Relaxed structures from a DFT study of Y in place of Hf at the 180° domain wall on (010) in polar orthorhombic (Pca21) Hf0.5Zr0.5O2

They can include metastable forms and reference structures, such as a clean host or a free molecule. Learned potentials proposed many of the starting structures, and made any amorphous part.

The defect with the wall at one place (Hf35O144YZr36, charge -1), relaxed in r2SCAN+rVV10:
216
Lattice="5.0629 5.2509 0 -5.0629 5.2509 0 -0.0001 0.0004 45.5355" pbc="T T T"
O 1.245 3.774 0.004
O -1.265 4.111 0.032
O 3.798 4.111 0.032
O -3.845 6.321 0.024
O 1.218 6.321 0.024
O 1.245 9.025 0.004
Hf 0.021 2.561 1.205
Zr -2.47 5.353 1.227
Zr 2.593 5.353 1.227
Hf 0.021 7.812 1.205
O 1.751 1.962 2.243
O 1.751 7.213 2.243
O -0.776 0.815 2.28
O -0.776 6.065 2.28
O -0.838 3.47 2.805
O -0.838 8.721 2.805
O -3.372 4.556 2.851
O 1.69 4.556 2.851
Zr -2.561 2.804 3.882
Zr 2.502 2.804 3.882
Hf -0.031 5.143 3.9
Hf -0.031 10.394 3.9
O -1.269 1.47 4.901
O -3.816 6.482 4.899
O 1.247 6.482 4.899
O -1.269 6.721 4.901
O 1.248 3.864 5.253
O -1.267 4.086 5.252
O 3.796 4.086 5.252
O 1.248 9.115 5.253
Hf -0.014 2.505 6.252
Zr -2.544 5.443 6.258
Zr 2.519 5.443 6.258
Hf -0.014 7.756 6.252
O 1.795 1.981 7.242
O 1.795 7.232 7.242
O -0.726 0.767 7.269
O -0.726 6.018 7.269
O -0.726 3.394 7.926
O -0.726 8.645 7.926
O -3.268 4.606 7.952
O 1.795 4.606 7.952
Zr -2.541 2.817 8.94
Zr 2.521 2.817 8.94
Hf -0.012 5.132 8.947
Hf -0.012 10.383 8.947
O -1.261 1.461 9.941
O -3.809 6.49 9.941
O 1.254 6.49 9.941
O -1.261 6.712 9.941
O 1.249 3.859 10.296
O -1.267 4.094 10.294
O 3.796 4.094 10.294
O 1.25 9.11 10.295
Hf -0.024 2.517 11.299
Zr -2.554 5.431 11.316
Zr 2.509 5.431 11.316
Hf -0.024 7.768 11.299
O 1.703 1.934 12.341
O 1.703 7.185 12.341
O -0.826 6.093 12.387
O 4.237 6.093 12.387
O -0.765 3.441 12.916
O -0.766 8.692 12.916
O -3.302 4.588 12.952
O 1.761 4.588 12.952
Zr -2.461 2.73 13.972
Zr 2.602 2.73 13.972
Hf 0.032 5.189 13.993
Hf 0.032 10.44 13.993
O -1.246 1.49 15.16
O 1.226 3.698 15.172
O -1.289 4.194 15.208
O 3.774 4.194 15.207
O -3.799 6.401 15.185
O 1.264 6.401 15.186
O -1.246 6.742 15.159
O 1.227 8.949 15.171
Hf -0.065 2.693 16.416
Zr -2.642 5.164 16.445
Zr 2.422 5.164 16.445
Hf -0.065 7.944 16.416
O -1.779 3.308 17.429
O -1.779 8.559 17.428
O 0.749 4.428 17.471
O 0.748 9.681 17.469
O 0.866 1.759 17.954
O -1.664 5.979 18.007
O 3.398 5.978 18.008
O 0.867 7.01 17.954
Hf 0.024 0.115 19.107
Hf 0.024 5.367 19.106
Zr -2.509 7.706 19.088
Zr 2.555 7.704 19.089
O 1.251 3.784 20.079
O -1.265 4.033 20.072
O 3.796 4.032 20.071
O 1.252 9.033 20.072
O -1.241 1.391 20.43
O -3.788 6.427 20.422
O 1.275 6.424 20.424
O -1.241 6.644 20.426
Hf 0.009 2.757 21.458
Zr -2.526 5.065 21.465
Zr 2.539 5.063 21.469
Hf 0.01 8.008 21.458
O -1.814 3.266 22.404
O 0.71 4.503 22.441
O -1.812 8.515 22.406
O 0.698 9.766 22.418
O 0.739 1.867 23.107
O -1.775 5.903 23.134
O 3.283 5.895 23.144
O 0.747 7.112 23.102
Zr 2.585 7.68 24.148
Hf 0.05 0.131 24.158
Hf 0.042 5.395 24.157
Zr -2.49 7.685 24.151
O 1.301 9.071 25.028
O 1.295 3.829 25.098
O -1.222 3.992 25.086
O 3.841 3.987 25.095
O -1.207 1.359 25.509
O -3.75 6.456 25.475
O 1.303 6.47 25.497
O -1.215 6.622 25.492
Hf 0.045 2.774 26.495
Zr -2.482 5.047 26.495
Zr 2.559 5.056 26.501
Hf 0.049 8.031 26.481
O -4.277 4.495 27.347
O 0.682 4.564 27.438
O -1.78 3.267 27.462
O -1.761 8.561 27.485
O 0.791 1.966 28.144
O -1.819 5.893 28.223
O 3.102 5.93 28.204
O 0.653 7.188 28.225
Y 0.022 0.107 29.174
Hf 0.032 5.395 29.189
Zr -2.493 7.68 29.209
Zr 2.55 7.685 29.203
O 1.267 3.852 30.153
O -1.23 3.993 30.171
O 3.778 3.919 30.252
O 1.319 9.02 30.261
O -1.284 1.398 30.624
O 1.265 6.434 30.577
O -1.22 6.582 30.586
O -3.737 6.531 30.657
Hf 0.028 2.763 31.525
Zr -2.511 5.056 31.54
Zr 2.549 5.054 31.539
Hf 0.013 7.998 31.546
O -1.797 3.286 32.562
O 0.714 4.501 32.562
O -1.808 8.519 32.581
O 0.699 9.759 32.572
O 0.667 1.897 33.285
O -1.831 5.887 33.292
O 3.223 5.882 33.297
O 0.697 7.129 33.266
Hf -0.004 0.137 34.235
Hf 0 5.384 34.234
Zr -2.54 7.678 34.235
Zr 2.539 7.681 34.224
O 1.263 3.819 35.246
O -1.249 3.998 35.248
O 1.266 9.065 35.241
O 3.812 3.999 35.252
O -1.275 1.378 35.639
O -3.822 6.433 35.642
O 1.241 6.435 35.634
O -1.272 6.625 35.635
Hf 0.002 2.757 36.579
Zr -2.53 5.057 36.583
Zr 2.532 5.061 36.584
Hf 0.003 8.008 36.575
O -1.813 3.275 37.597
O 0.708 4.486 37.625
O -1.814 8.525 37.597
O 0.709 9.736 37.624
O 0.679 1.875 38.295
O -1.841 5.89 38.319
O 3.223 5.89 38.32
O 0.681 7.125 38.292
Hf -0.021 0.127 39.275
Hf -0.021 5.378 39.275
Zr -2.555 7.686 39.266
Zr 2.508 7.686 39.267
O 1.244 3.796 40.304
O -1.271 4.015 40.302
O 3.792 4.015 40.302
O 1.244 9.047 40.304
O -1.292 1.402 40.656
O -3.839 6.405 40.653
O 1.224 6.406 40.653
O -1.292 6.654 40.656
Hf -0.003 2.737 41.626
Zr -2.536 5.077 41.645
Zr 2.527 5.076 41.645
Hf -0.004 7.988 41.627
O -1.699 3.342 42.716
O -1.699 8.594 42.716
O 0.831 4.388 42.768
O 0.831 9.639 42.768
O 0.727 1.805 43.263
O -1.8 5.925 43.304
O 3.262 5.925 43.304
O 0.727 7.056 43.263
Zr 2.407 2.533 44.291
Hf -0.08 5.318 44.319
Hf 4.983 5.318 44.319
Zr 2.407 7.784 44.291
O -1.298 1.565 45.523
O -1.297 6.816 45.523

The defect with the wall at one place (Hf35O144YZr36, charge -1), relaxed in r2SCAN+rVV10:
216
Lattice="5.0629 5.2509 0 -5.0629 5.2509 0 -0.0001 0.0004 45.5355" pbc="T T T"
O -3.821 6.305 0.007
O 1.242 6.305 0.007
Hf 0.018 2.556 1.216
Zr -2.467 5.337 1.245
Zr 2.596 5.337 1.245
Hf 0.018 7.806 1.216
O 1.736 1.944 2.225
O 1.736 7.194 2.227
O -0.793 6.07 2.269
O 4.272 6.068 2.267
O -0.91 3.488 2.756
O -3.442 4.525 2.81
O 1.621 4.524 2.809
O -0.909 8.739 2.757
Zr -2.602 2.797 3.889
Zr 2.462 2.795 3.889
Hf -0.07 5.132 3.907
Hf -0.07 10.384 3.908
O -1.299 1.466 4.871
O -3.843 6.469 4.871
O 1.218 6.468 4.872
O -1.298 6.715 4.878
O 1.194 3.857 5.227
O -1.322 4.076 5.225
O 3.741 4.073 5.223
O 1.193 9.109 5.231
Hf -0.057 2.492 6.258
Zr -2.586 5.438 6.269
Zr 2.479 5.436 6.266
Hf -0.056 7.743 6.258
O 1.766 1.986 7.206
O -0.757 5.997 7.24
O 4.318 5.985 7.217
O 1.767 7.235 7.204
O -0.794 3.388 7.903
O -3.33 4.606 7.944
O 1.728 4.598 7.935
O -0.785 8.633 7.908
Zr -2.633 2.82 8.949
Zr 2.443 2.816 8.952
Hf -0.09 5.106 8.958
Hf -0.098 10.37 8.959
O -1.349 1.429 9.828
O 1.175 1.263 9.896
O 1.174 6.508 9.886
O -1.342 6.671 9.899
O 1.166 3.878 10.292
O -1.351 4.031 10.298
O 3.702 4.044 10.275
O 1.159 9.142 10.31
Hf -0.097 2.47 11.281
Zr -2.607 5.445 11.301
Zr 2.434 5.454 11.296
Hf -0.092 7.727 11.296
O 4.229 6.006 12.146
O -0.729 5.936 12.238
O 1.713 1.94 12.284
O 1.733 7.235 12.262
O -0.839 8.535 12.946
O -0.701 3.312 13.025
O -3.15 4.572 13.005
O 1.77 4.608 13.023
Zr -2.597 2.816 14.003
Zr 2.445 2.821 14.01
Hf -0.081 5.106 13.99
Y -0.07 10.393 13.974
O 1.181 6.507 14.971
O -1.315 6.649 14.954
O 1.236 1.331 15.052
O -1.367 1.481 15.061
O 1.172 3.919 15.385
O -1.313 4.066 15.377
O 1.235 9.103 15.425
O 3.688 3.97 15.457
Hf -0.062 2.503 16.347
Zr -2.597 5.447 16.34
Zr 2.463 5.445 16.341
Hf -0.076 7.738 16.326
O 1.76 1.983 17.381
O -0.762 6 17.363
O 4.316 5.992 17.372
O 1.748 7.215 17.363
O -0.746 3.372 18.067
O -3.271 4.619 18.097
O 1.782 4.614 18.092
O -0.715 8.605 18.086
Zr -2.588 2.82 19.025
Zr 2.491 2.824 19.036
Hf -0.049 5.118 19.035
Hf -0.044 10.364 19.036
O -1.315 1.436 20.041
O 1.2 6.504 20.048
O -1.312 6.682 20.046
O 1.202 1.252 20.052
O 1.223 3.877 20.436
O -1.29 4.067 20.435
O 3.774 4.069 20.443
O 1.226 9.124 20.44
Hf -0.051 2.494 21.376
Zr -2.58 5.442 21.385
Zr 2.482 5.445 21.384
Hf -0.05 7.745 21.38
O 1.766 1.977 22.397
O -0.755 6.016 22.425
O 4.307 6.017 22.424
O 1.766 7.227 22.397
O -0.729 3.377 23.093
O -3.271 4.613 23.121
O 1.793 4.613 23.12
O -0.727 8.627 23.096
Zr -2.556 2.817 24.068
Zr 2.506 2.816 24.067
Hf -0.026 5.124 24.076
Hf -0.027 10.376 24.076
O -1.292 1.455 25.104
O -3.84 6.488 25.102
O 1.224 6.488 25.102
O -1.292 6.706 25.104
O 1.244 3.849 25.456
O -1.272 4.096 25.454
O 3.791 4.097 25.454
O 1.244 9.101 25.457
Hf -0.044 2.514 26.427
Zr -2.575 5.426 26.446
Zr 2.488 5.426 26.446
Hf -0.045 7.765 26.427
O 1.652 1.91 27.516
O 1.652 7.161 27.515
O -0.877 6.115 27.567
O 4.185 6.115 27.567
O -0.774 3.446 28.063
O -3.308 4.579 28.105
O 1.754 4.579 28.105
O -0.774 8.697 28.063
Zr -2.453 2.719 29.091
Zr 2.61 2.719 29.091
Hf 0.032 5.185 29.12
Hf 0.032 10.436 29.12
O -1.291 1.477 30.337
O 1.25 3.685 30.322
O -1.291 6.728 30.337
O 1.25 8.936 30.322
O -1.265 4.18 30.361
O 3.798 4.181 30.361
O -3.845 6.39 30.369
O 1.218 6.39 30.369
Hf -0.068 2.688 31.541
Hf -0.068 7.939 31.541
Zr -2.64 5.147 31.563
Zr 2.422 5.147 31.563
O -1.797 3.287 32.578
O 0.731 4.433 32.616
O -1.797 8.538 32.578
O 0.731 9.684 32.617
O 0.793 1.778 33.14
O 0.793 7.029 33.14
O -1.735 5.944 33.186
O 3.328 5.944 33.186
Hf -0.015 0.106 34.236
Hf -0.015 5.357 34.236
Zr -2.548 7.696 34.217
Zr 2.515 7.696 34.217
O 1.223 3.779 35.236
O -1.292 4.018 35.234
O 3.77 4.018 35.234
O 1.223 9.03 35.236
O -1.294 1.384 35.588
O -3.842 6.414 35.588
O 1.221 6.414 35.588
O -1.294 6.635 35.588
Hf -0.032 2.743 36.587
Zr -2.565 5.057 36.594
Zr 2.498 5.057 36.594
Hf -0.032 7.994 36.587
O -1.84 3.267 37.577
O 0.681 4.482 37.604
O -1.84 8.518 37.577
O 0.681 9.733 37.604
O 0.681 1.855 38.261
O -1.84 5.894 38.287
O 3.223 5.894 38.287
O 0.681 7.106 38.261
Hf -0.034 0.117 39.282
Hf -0.034 5.368 39.282
Zr -2.567 7.683 39.275
Zr 2.496 7.683 39.275
O 1.215 3.787 40.277
O -1.3 4.009 40.276
O 3.763 4.009 40.276
O 1.215 9.038 40.277
O -1.295 1.39 40.63
O -3.842 6.405 40.629
O 1.221 6.405 40.629
O -1.295 6.641 40.63
Hf -0.021 2.731 41.634
Hf -0.021 7.982 41.634
Zr -2.555 5.069 41.652
Zr 2.508 5.069 41.652
O -1.747 3.315 42.677
O 0.781 4.406 42.723
O -1.747 8.566 42.677
O 0.782 9.656 42.724
O 0.721 1.806 43.25
O -1.805 5.911 43.287
O 3.258 5.911 43.287
O 0.721 7.057 43.25
Zr 2.414 2.519 44.307
Hf -0.078 5.31 44.329
Hf 4.985 5.31 44.329
Zr 2.414 7.77 44.307
O -1.273 1.551 45.506
O 1.199 3.758 45.493
O -1.311 4.099 45.523
O 3.752 4.099 45.523
O -1.273 6.801 45.506
O 1.199 9.009 45.494

The defect with the wall at one place (Hf35O144YZr36, charge -1), relaxed in r2SCAN+rVV10:
216
Lattice="5.0629 5.2509 0 -5.0629 5.2509 0 -0.0001 0.0004 45.5355" pbc="T T T"
O -1.263 4.109 0.013
O 3.8 4.109 0.013
O -3.817 6.32 0.016
O 1.246 6.32 0.016
Hf 0.041 2.563 1.206
Zr -2.448 5.353 1.231
Zr 2.615 5.352 1.231
Hf 0.041 7.814 1.206
O 1.767 1.962 2.234
O 1.767 7.212 2.234
O -0.761 0.821 2.273
O -0.761 6.071 2.274
O -0.839 3.482 2.785
O -3.373 4.55 2.833
O 1.69 4.55 2.833
O -0.839 8.733 2.785
Zr -2.549 2.805 3.882
Zr 2.514 2.805 3.881
Hf -0.019 5.145 3.9
Hf -0.019 10.396 3.9
O -1.252 1.475 4.89
O -3.799 6.481 4.888
O 1.265 6.481 4.887
O -1.252 6.726 4.89
O 1.256 3.866 5.24
O -1.259 4.088 5.239
O 3.804 4.088 5.238
O 1.256 9.117 5.24
Hf -0.001 2.507 6.252
Zr -2.531 5.445 6.26
Zr 2.532 5.445 6.26
Hf -0.001 7.758 6.252
O 1.808 1.985 7.231
O 1.808 7.236 7.231
O -0.713 0.767 7.257
O -0.713 6.018 7.257
O -0.721 3.398 7.913
O -3.263 4.605 7.939
O 1.8 4.605 7.939
O -0.721 8.65 7.912
Zr -2.534 2.817 8.941
Zr 2.529 2.818 8.941
Hf -0.004 5.134 8.947
Hf -0.004 10.385 8.947
O -1.247 1.464 9.93
O -3.795 6.491 9.928
O 1.268 6.49 9.929
O -1.247 6.715 9.928
O 1.253 3.862 10.284
O -1.263 4.094 10.282
O 3.799 4.095 10.282
O 1.252 9.112 10.283
Hf -0.015 2.519 11.3
Zr -2.545 5.433 11.317
Zr 2.518 5.432 11.318
Hf -0.016 7.77 11.299
O 1.719 1.941 12.326
O 1.717 7.19 12.328
O -0.81 6.088 12.37
O 4.251 6.09 12.373
O -0.763 3.442 12.907
O -3.302 4.589 12.94
O 1.761 4.589 12.943
O -0.766 8.693 12.905
Zr -2.458 2.731 13.974
Zr 2.6 2.733 13.976
Hf 0.033 5.193 13.995
Hf 0.033 10.44 13.994
O -1.226 1.496 15.144
O -1.225 6.748 15.138
O 1.217 3.702 15.166
O -1.299 4.201 15.197
O 3.763 4.2 15.196
O -3.778 6.403 15.163
O 1.283 6.399 15.171
O 1.218 8.948 15.156
Hf -0.065 2.696 16.418
Zr -2.647 5.166 16.448
Hf -0.062 7.945 16.417
Zr 2.418 5.162 16.454
O -1.784 3.306 17.413
O -1.781 8.554 17.415
O 0.733 9.691 17.438
O 0.749 4.425 17.471
O 0.881 1.752 17.937
O 0.887 7 17.938
O -1.647 5.98 17.997
O 3.412 5.972 18.006
Hf 0.044 0.111 19.11
Hf 0.036 5.377 19.112
Zr -2.497 7.703 19.09
Zr 2.58 7.696 19.089
O 1.276 9.037 20.001
O 1.274 3.798 20.074
O -1.245 4.021 20.058
O 3.818 4.016 20.067
O -1.222 1.377 20.442
O -3.766 6.438 20.402
O 1.285 6.451 20.431
O -1.23 6.642 20.426
Hf 0.031 8.025 21.445
Hf 0.024 2.769 21.459
Zr -2.502 5.056 21.459
Zr 2.541 5.061 21.463
O -4.282 4.489 22.312
O -1.784 3.275 22.43
O 0.679 4.558 22.407
O -1.762 8.568 22.454
O 0.798 1.954 23.09
O -1.813 5.9 23.174
O 3.111 5.941 23.153
O 0.659 7.18 23.177
Y 0.014 0.106 24.135
Hf 0.027 5.393 24.151
Zr -2.498 7.682 24.17
Zr 2.543 7.688 24.163
O 1.259 3.849 25.115
O -1.238 3.997 25.133
O 3.771 3.921 25.214
O 1.311 9.019 25.221
O 1.259 6.433 25.535
O -1.227 6.584 25.543
O -1.29 1.4 25.583
O -3.743 6.53 25.615
Hf 0.022 2.763 26.488
Zr -2.518 5.057 26.503
Zr 2.543 5.055 26.502
Hf 0.007 7.998 26.508
O -1.803 3.286 27.522
O 0.708 4.503 27.523
O -1.815 8.518 27.541
O 0.693 9.761 27.531
O 0.665 1.897 28.246
O 0.695 7.13 28.226
O -1.833 5.887 28.252
O 3.221 5.883 28.257
Hf -0.005 0.139 29.197
Hf 0 5.385 29.197
Zr -2.54 7.678 29.198
Zr 2.539 7.681 29.187
O 1.262 3.822 30.203
O -1.25 3.996 30.205
O 3.811 3.997 30.209
O 1.265 9.068 30.198
O -1.274 1.375 30.601
O -3.822 6.436 30.604
O 1.242 6.439 30.595
O -1.271 6.622 30.597
Hf 0.001 2.759 31.54
Zr -2.531 5.055 31.544
Zr 2.531 5.059 31.544
Hf 0.002 8.01 31.536
O -1.827 3.267 32.546
O -1.829 8.517 32.545
O 0.692 4.496 32.573
O 0.694 9.746 32.573
O 0.676 1.881 33.261
O -1.844 5.883 33.286
O 3.22 5.883 33.287
O 0.678 7.132 33.258
Hf -0.008 0.134 34.239
Hf -0.008 5.386 34.239
Zr -2.54 7.679 34.23
Zr 2.522 7.679 34.23
O 1.255 3.815 35.237
O -1.261 3.995 35.234
O 3.802 3.995 35.235
O 1.255 9.065 35.236
O -1.276 1.374 35.628
O -3.823 6.435 35.626
O 1.24 6.436 35.626
O -1.276 6.626 35.627
Hf -0.004 2.756 36.579
Zr -2.536 5.057 36.585
Zr 2.527 5.057 36.585
Hf -0.004 8.007 36.579
O -1.822 3.273 37.584
O 0.699 4.49 37.611
O -1.822 8.524 37.585
O 0.699 9.741 37.611
O 0.682 1.874 38.283
O -1.839 5.891 38.309
O 3.224 5.89 38.309
O 0.682 7.125 38.283
Hf -0.018 0.128 39.276
Hf -0.017 5.378 39.276
Zr -2.55 7.686 39.269
Zr 2.513 7.686 39.269
O 1.243 3.798 40.29
O -1.272 4.014 40.288
O 3.791 4.013 40.289
O 1.243 9.049 40.29
O -1.282 1.399 40.645
O -3.829 6.41 40.643
O 1.234 6.41 40.643
O -1.282 6.65 40.645
Hf 0.002 2.738 41.627
Zr -2.531 5.076 41.645
Zr 2.532 5.076 41.645
Hf 0.002 7.989 41.627
O -1.708 3.333 42.696
O -4.242 4.4 42.745
O 0.822 4.4 42.745
O -1.707 8.584 42.696
O 0.739 1.812 43.257
O -1.789 5.92 43.297
O 3.274 5.92 43.297
O 0.739 7.063 43.257
Hf -0.061 0.069 44.321
Zr 2.427 2.53 44.296
Hf -0.061 5.32 44.321
Zr 2.427 7.781 44.296
O -1.269 1.563 45.514
O 1.246 3.774 45.518
O -1.268 6.814 45.514
O 1.246 9.025 45.518

The defect with the wall at one place (Hf35O144YZr36, charge -1), relaxed in r2SCAN+rVV10:
216
Lattice="5.0629 5.2509 0 -5.0629 5.2509 0 -0.0001 0.0004 45.5355" pbc="T T T"
O -1.259 4.105 0.012
O 3.804 4.105 0.012
O -3.813 6.318 0.014
O 1.25 6.318 0.014
Hf 0.048 2.558 1.204
Zr -2.443 5.35 1.228
Zr 2.62 5.35 1.228
Hf 0.048 7.809 1.204
O 1.778 1.96 2.23
O 1.778 7.21 2.23
O -0.749 0.811 2.268
O -0.749 6.062 2.269
O -0.825 3.473 2.787
O -3.359 4.547 2.835
O 1.704 4.547 2.835
O -0.825 8.724 2.787
Zr -2.539 2.8 3.88
Zr 2.524 2.8 3.88
Hf -0.01 5.139 3.898
Hf -0.01 10.389 3.898
O -1.241 1.466 4.884
O -3.788 6.478 4.881
O 1.275 6.478 4.881
O -1.241 6.717 4.884
O 1.267 3.864 5.239
O -1.248 4.078 5.238
O 3.815 4.078 5.238
O 1.267 9.115 5.239
Hf 0.014 2.497 6.247
Hf 0.014 7.748 6.247
Zr -2.517 5.441 6.254
Zr 2.546 5.441 6.254
O -0.685 0.751 7.244
O 1.836 1.985 7.217
O -0.685 6.002 7.243
O 1.836 7.236 7.217
O -0.697 3.385 7.915
O -3.239 4.603 7.942
O 1.823 4.603 7.942
O -0.697 8.636 7.915
Zr -2.523 2.817 8.938
Zr 2.54 2.817 8.938
Hf 0.007 5.12 8.944
Hf 0.007 10.371 8.944
O -1.236 1.441 9.902
O -3.783 6.5 9.9
O 1.281 6.499 9.9
O -1.235 6.692 9.902
O 1.267 3.878 10.29
O -1.249 4.063 10.289
O 3.814 4.064 10.288
O 1.267 9.128 10.289
Hf 0.014 2.492 11.285
Zr -2.517 5.445 11.293
Zr 2.545 5.445 11.293
Hf 0.013 7.742 11.284
O 1.84 1.986 12.246
O 1.837 7.234 12.249
O -0.684 0.752 12.275
O -0.681 6.001 12.275
O -0.685 3.383 12.949
O -0.689 8.635 12.945
O -3.229 4.601 12.971
O 1.833 4.602 12.974
Zr -2.509 2.808 13.977
Zr 2.552 2.813 13.977
Hf 0.021 5.125 13.982
Hf 0.019 10.374 13.98
O -3.77 6.487 14.943
O -1.221 1.452 14.957
O 1.297 6.481 14.955
O -1.217 6.708 14.951
O 1.273 3.858 15.314
O -1.242 4.084 15.309
O 3.819 4.087 15.306
O 1.27 9.103 15.302
Hf 0.009 2.511 16.333
Zr -2.52 5.43 16.341
Hf 0.008 7.763 16.336
Zr 2.542 5.42 16.358
O 1.752 1.942 17.334
O -0.791 0.836 17.407
O -0.787 6.078 17.404
O 1.739 7.179 17.355
O -0.732 3.437 17.938
O -3.288 4.573 17.935
O -0.762 8.685 17.921
O 1.78 4.588 17.985
Zr -2.423 2.715 19.002
Zr 2.609 2.712 19.015
Hf 0.056 5.194 19.039
Hf 0.064 10.418 19.021
O -3.737 6.394 20.132
O 1.242 8.931 20.134
O -1.203 1.483 20.201
O 1.237 3.695 20.207
O -1.283 4.193 20.222
O 3.791 4.171 20.226
O 1.3 6.403 20.224
O -1.204 6.751 20.191
Hf -0.072 2.734 21.474
Zr -2.618 5.188 21.473
Zr 2.454 5.157 21.465
Hf -0.035 7.978 21.459
O -4.242 4.429 22.381
O -1.738 3.374 22.508
O 0.747 4.505 22.486
O -1.709 8.64 22.533
O 0.935 1.834 22.935
O 3.264 6.08 23.021
O -1.693 6.003 23.082
O 0.771 7.101 23.092
Y -0.017 0.1 24.122
Hf 0.008 5.383 24.149
Zr 2.529 7.725 24.143
Zr -2.51 7.711 24.152
O 1.222 3.822 25.124
O -1.273 4.036 25.159
O 3.737 3.958 25.239
O 1.275 9.009 25.23
O 1.229 6.421 25.517
O -1.261 6.616 25.52
O -1.327 1.424 25.558
O -3.782 6.522 25.587
Hf -0.011 2.76 26.492
Zr -2.558 5.074 26.507
Zr 2.507 5.067 26.512
Hf -0.024 8.001 26.513
O -1.824 3.294 27.531
O 0.69 4.499 27.532
O 0.676 9.76 27.542
O -1.831 8.526 27.554
O 0.655 1.893 28.24
O -1.844 5.897 28.247
O 0.685 7.127 28.22
O 3.212 5.893 28.252
Hf -0.024 0.141 29.203
Hf -0.02 5.388 29.198
Zr -2.56 7.683 29.202
Zr 2.519 7.688 29.188
O 1.243 3.824 30.208
O -1.27 4.003 30.21
O 3.791 4.003 30.215
O 1.246 9.07 30.204
O -1.294 1.381 30.602
O -3.842 6.438 30.606
O 1.222 6.44 30.596
O -1.291 6.627 30.599
Hf -0.018 2.762 31.544
Zr -2.55 5.059 31.548
Zr 2.512 5.064 31.548
Hf -0.016 8.013 31.54
O -1.844 3.271 32.55
O -1.845 8.521 32.549
O 0.677 4.499 32.577
O 0.678 9.748 32.576
O 0.662 1.884 33.264
O -1.857 5.886 33.289
O 3.207 5.887 33.29
O 0.665 7.134 33.261
Hf -0.021 0.137 34.242
Hf -0.021 5.389 34.242
Zr -2.553 7.682 34.233
Zr 2.51 7.681 34.234
O 1.243 3.817 35.239
O -1.273 3.998 35.237
O 3.79 3.998 35.237
O 1.244 9.068 35.239
O -1.288 1.377 35.631
O -3.835 6.438 35.629
O 1.228 6.438 35.629
O -1.288 6.628 35.63
Hf -0.014 2.758 36.581
Zr -2.546 5.06 36.587
Zr 2.517 5.06 36.587
Hf -0.014 8.009 36.581
O -1.831 3.275 37.586
O 0.69 4.492 37.612
O -1.831 8.526 37.586
O 0.69 9.743 37.612
O 0.674 1.877 38.285
O -1.846 5.892 38.311
O 3.217 5.892 38.312
O 0.675 7.128 38.285
Hf -0.023 0.13 39.278
Hf -0.023 5.381 39.278
Zr -2.556 7.687 39.271
Zr 2.507 7.687 39.271
O 1.24 3.8 40.29
O -1.275 4.014 40.289
O 3.788 4.014 40.289
O 1.24 9.051 40.29
O -1.286 1.4 40.647
O -3.833 6.411 40.644
O 1.23 6.411 40.644
O -1.286 6.651 40.647
Hf 0 2.739 41.627
Zr -2.534 5.077 41.645
Zr 2.529 5.077 41.645
Hf 0 7.99 41.627
O -1.71 3.333 42.695
O -4.243 4.401 42.744
O 0.819 4.401 42.744
O -1.71 8.584 42.695
O 0.738 1.814 43.258
O -1.789 5.919 43.297
O 3.274 5.919 43.297
O 0.738 7.065 43.258
Hf -0.06 0.069 44.321
Zr 2.43 2.528 44.296
Hf -0.06 5.319 44.321
Zr 2.43 7.779 44.296
O -1.265 1.561 45.513
O 1.25 3.773 45.518
O -1.265 6.811 45.513
O 1.251 9.024 45.519
